Relaxed crystal structures

Ba2In2B3N3 (P321), relaxed in r2SCAN:
{"group": "P321", "cell": {"a": 4.397, "c": 12.026}, "sites": [["B", "3e", 0.3325, 0, 0], ["N", "3e", 0.6657, 0, 0], ["Ba", "2d", "1/3", "2/3", 0.2362], ["In", "2d", "1/3", "2/3", 0.5628]]}

Ba2LaIn4B4N4 (P-6m2), relaxed in r2SCAN:
{"group": "P-6m2", "cell": {"a": 5.018, "c": 14.506}, "sites": [["B", "1e", "2/3", "1/3", 0], ["B", "3j", 0.1677, 0.8323, 0], ["N", "1c", "1/3", "2/3", 0], ["N", "3j", 0.8337, 0.1663, 0], ["Ba", "2g", 0, 0, 0.1998], ["La", "1b", 0, 0, 0.5], ["In", "2h", "1/3", "2/3", 0.3851], ["In", "2i", "2/3", "1/3", 0.3341]]}

Ba2LaIn4B4N4 (P-6m2), relaxed in PBEsol:
{"group": "P-6m2", "cell": {"a": 5.013, "c": 13.994}, "sites": [["B", "1e", "2/3", "1/3", 0], ["B", "3j", 0.1678, 0.8322, 0], ["N", "1c", "1/3", "2/3", 0], ["N", "3j", 0.8339, 0.1661, 0], ["Ba", "2g", 0, 0, 0.1988], ["La", "1b", 0, 0, 0.5], ["In", "2h", "1/3", "2/3", 0.3843], ["In", "2i", "2/3", "1/3", 0.3357]]}

K2LaIn3B4SbN4 (P3m1), relaxed in r2SCAN:
{"group": "P3m1", "cell": {"a": 4.997, "c": 16.811}, "sites": [["B", "1c", "2/3", "1/3", 0], ["B", "3d", 0.1669, 0.8331, 0.0012], ["N", "1b", "1/3", "2/3", 0.0011], ["N", "3d", 0.8334, 0.1666, -0.0002], ["K", "1a", 0, 0, 0.2793], ["K", "1a", 0, 0, 0.8062], ["La", "1a", 0, 0, 0.5482], ["In", "1b", "1/3", "2/3", 0.4416], ["In", "1b", "1/3", "2/3", 0.6401], ["In", "1c", "2/3", "1/3", 0.4096], ["Sb", "1c", "2/3", "1/3", 0.6882]]}

K2SrIn3B4SbN4 (P3m1), relaxed in r2SCAN:
{"group": "P3m1", "cell": {"a": 5.002, "c": 15.755}, "sites": [["B", "1c", "2/3", "1/3", 0], ["B", "3d", 0.1669, 0.8331, 0], ["N", "1b", "1/3", "2/3", -0.0002], ["N", "3d", 0.8335, 0.1665, -0.0005], ["K", "1a", 0, 0, 0.2252], ["K", "1a", 0, 0, 0.7901], ["Sr", "1a", 0, 0, 0.5002], ["In", "1b", "1/3", "2/3", 0.3815], ["In", "1b", "1/3", "2/3", 0.6046], ["In", "1c", "2/3", "1/3", 0.3544], ["Sb", "1c", "2/3", "1/3", 0.6727]]}

K2In3Sn2B4N4 (P-6m2), relaxed in r2SCAN:
{"group": "P-6m2", "cell": {"a": 4.994, "c": 15.263}, "sites": [["B", "1e", "2/3", "1/3", 0], ["B", "3j", 0.1669, 0.8331, 0], ["N", "1c", "1/3", "2/3", 0], ["N", "3j", 0.8335, 0.1665, 0], ["K", "2g", 0, 0, 0.223], ["In", "1b", 0, 0, 0.5], ["In", "2h", "1/3", "2/3", 0.3935], ["Sn", "2i", "2/3", "1/3", 0.3418]]}

Sr2LaIn4B4N4 (P-6m2), relaxed in r2SCAN:
{"group": "P-6m2", "cell": {"a": 5.006, "c": 13.798}, "sites": [["B", "1e", "2/3", "1/3", 0], ["B", "3j", 0.1681, 0.8319, 0], ["N", "1c", "1/3", "2/3", 0], ["N", "3j", 0.8338, 0.1662, 0], ["Sr", "2g", 0, 0, 0.1993], ["La", "1b", 0, 0, 0.5], ["In", "2h", "1/3", "2/3", 0.3771], ["In", "2i", "2/3", "1/3", 0.3232]]}

Ba2LaIn4B4N4 (Fmm2), relaxed in r2SCAN:
{"group": "Fmm2", "cell": {"a": 5.017, "b": 28.82, "c": 8.676}, "sites": [["La", "4a", 0, 0, 0], ["Ba", "8c", 0, 0.1509, 0.0002], ["In", "8c", 0, 0.0579, 0.3339], ["In", "8c", 0, 0.083, 0.6671], ["N", "8c", 0, 0.2512, 0.3292], ["N", "8b", 0.25, 0.25, 0.5789], ["B", "8c", 0, 0.2466, 0.6625], ["B", "8b", 0.25, 0.25, 0.9113]]}

Ba3In3SnB4N4 (P3m1), relaxed in r2SCAN:
{"group": "P3m1", "cell": {"a": 5.011, "c": 15.526}, "sites": [["B", "1c", "2/3", "1/3", 0], ["B", "3d", 0.1676, 0.8324, 0.0003], ["N", "1b", "1/3", "2/3", -0.0006], ["N", "3d", 0.8339, 0.1661, 0.0006], ["Ba", "1a", 0, 0, 0.1917], ["Ba", "1a", 0, 0, 0.8108], ["Ba", "1a", 0, 0, 0.4989], ["In", "1b", "1/3", "2/3", 0.3454], ["Sn", "1b", "1/3", "2/3", 0.6354], ["In", "1c", "2/3", "1/3", 0.3187], ["In", "1c", "2/3", "1/3", 0.6961]]}

Ba2LaIn4B4N4 (P3m1), relaxed in r2SCAN:
{"group": "P3m1", "cell": {"a": 5, "c": 14.818}, "sites": [["B", "1c", "2/3", "1/3", 0], ["B", "3d", 0.1674, 0.8326, -0.0046], ["N", "1b", "1/3", "2/3", -0.0021], ["N", "3d", 0.834, 0.166, -0.0042], ["Ba", "1a", 0, 0, 0.1925], ["Ba", "1a", 0, 0, 0.7873], ["La", "1a", 0, 0, 0.4884], ["In", "1b", "1/3", "2/3", 0.3745], ["In", "1c", "2/3", "1/3", 0.6148], ["In", "1c", "2/3", "1/3", 0.3259], ["In", "1b", "1/3", "2/3", 0.6499]]}

Ba2LaIn4B4N4 (R3m), relaxed in r2SCAN:
{"group": "R3m", "cell": {"a": 5.013, "c": 44.209}, "sites": [["La", "3a", 0, 0, 0], ["Ba", "3a", 0, 0, 0.0986], ["Ba", "3a", 0, 0, 0.9014], ["In", "3a", 0, 0, 0.7044], ["In", "3a", 0, 0, 0.6286], ["In", "3a", 0, 0, 0.3877], ["In", "3a", 0, 0, 0.2783], ["N", "3a", 0, 0, 0.8315], ["N", "9b", 0.1667, 0.8333, 0.1636], ["B", "3a", 0, 0, 0.4959], ["B", "9b", 0.8332, 0.1668, 0.1644]]}

Ba2In5B4N4 (P-6m2), relaxed in PBEsol:
{"group": "P-6m2", "cell": {"a": 5.058, "c": 12.954}, "sites": [["B", "1e", "2/3", "1/3", 0], ["B", "3j", 0.1678, 0.8322, 0], ["N", "1c", "1/3", "2/3", 0], ["N", "3j", 0.8339, 0.1661, 0], ["Ba", "2g", 0, 0, 0.221], ["In", "1b", 0, 0, 0.5], ["In", "2h", "1/3", "2/3", 0.3801], ["In", "2i", "2/3", "1/3", 0.3755]]}

KLa4In2N3 (R-3m), relaxed in PBEsol:
{"group": "R-3m", "cell": {"a": 3.683, "c": 61.592}, "sites": [["N", "3a", 0, 0, 0], ["La", "6c", 0, 0, 0.6903], ["N", "6c", 0, 0, 0.3855], ["La", "6c", 0, 0, 0.0717], ["In", "6c", 0, 0, 0.7844], ["K", "3b", 0, 0, 0.5]]}

KY4In2N3 (R-3m), relaxed in PBEsol:
{"group": "R-3m", "cell": {"a": 3.46, "c": 58.371}, "sites": [["N", "3a", 0, 0, 0], ["Y", "6c", 0, 0, 0.6898], ["N", "6c", 0, 0, 0.3825], ["Y", "6c", 0, 0, 0.0698], ["In", "6c", 0, 0, 0.7819], ["K", "3b", 0, 0, 0.5]]}

KLa2Y2In2N3 (R-3m), relaxed in r2SCAN:
{"group": "R-3m", "cell": {"a": 3.574, "c": 61.101}, "sites": [["N", "3a", 0, 0, 0], ["Y", "6c", 0, 0, 0.6889], ["N", "6c", 0, 0, 0.3793], ["La", "6c", 0, 0, 0.0693], ["In", "6c", 0, 0, 0.7832], ["K", "3b", 0, 0, 0.5]]}

NaLa4In2N3 (R-3m), relaxed in r2SCAN:
{"group": "R-3m", "cell": {"a": 3.712, "c": 59.82}, "sites": [["N", "3a", 0, 0, 0], ["La", "6c", 0, 0, 0.6913], ["N", "6c", 0, 0, 0.3875], ["La", "6c", 0, 0, 0.0748], ["In", "6c", 0, 0, 0.7891], ["Na", "3b", 0, 0, 0.5]]}

KLa4In2N3 (P21/m), relaxed in r2SCAN:
{"group": "P2_1/m", "cell": {"a": 6.539, "b": 3.789, "c": 20.343, "beta": 97.46}, "sites": [["K", "2e", 0.2405, 0.25, 0.4748], ["La", "2e", 0.0523, 0.25, 0.9283], ["La", "2e", 0.4431, 0.25, 0.073], ["La", "2e", 0.6537, 0.25, 0.7752], ["La", "2e", 0.8365, 0.25, 0.2129], ["In", "2e", 0.043, 0.25, 0.6524], ["In", "2e", 0.611, 0.25, 0.363], ["N", "2e", 0.1638, 0.25, 0.1622], ["N", "2e", 0.3634, 0.25, 0.8449], ["N", "2e", 0.7556, 0.25, 0.0013]]}

Na2In3Sn2B4N4 (P-6m2), relaxed in PBEsol:
{"group": "P-6m2", "cell": {"a": 4.986, "c": 13.828}, "sites": [["B", "1e", "2/3", "1/3", 0], ["B", "3j", 0.167, 0.833, 0], ["N", "1c", "1/3", "2/3", 0], ["N", "3j", 0.8335, 0.1665, 0], ["Na", "2g", 0, 0, 0.2343], ["In", "1b", 0, 0, 0.5], ["In", "2h", "1/3", "2/3", 0.3857], ["Sn", "2i", "2/3", "1/3", 0.3275]]}
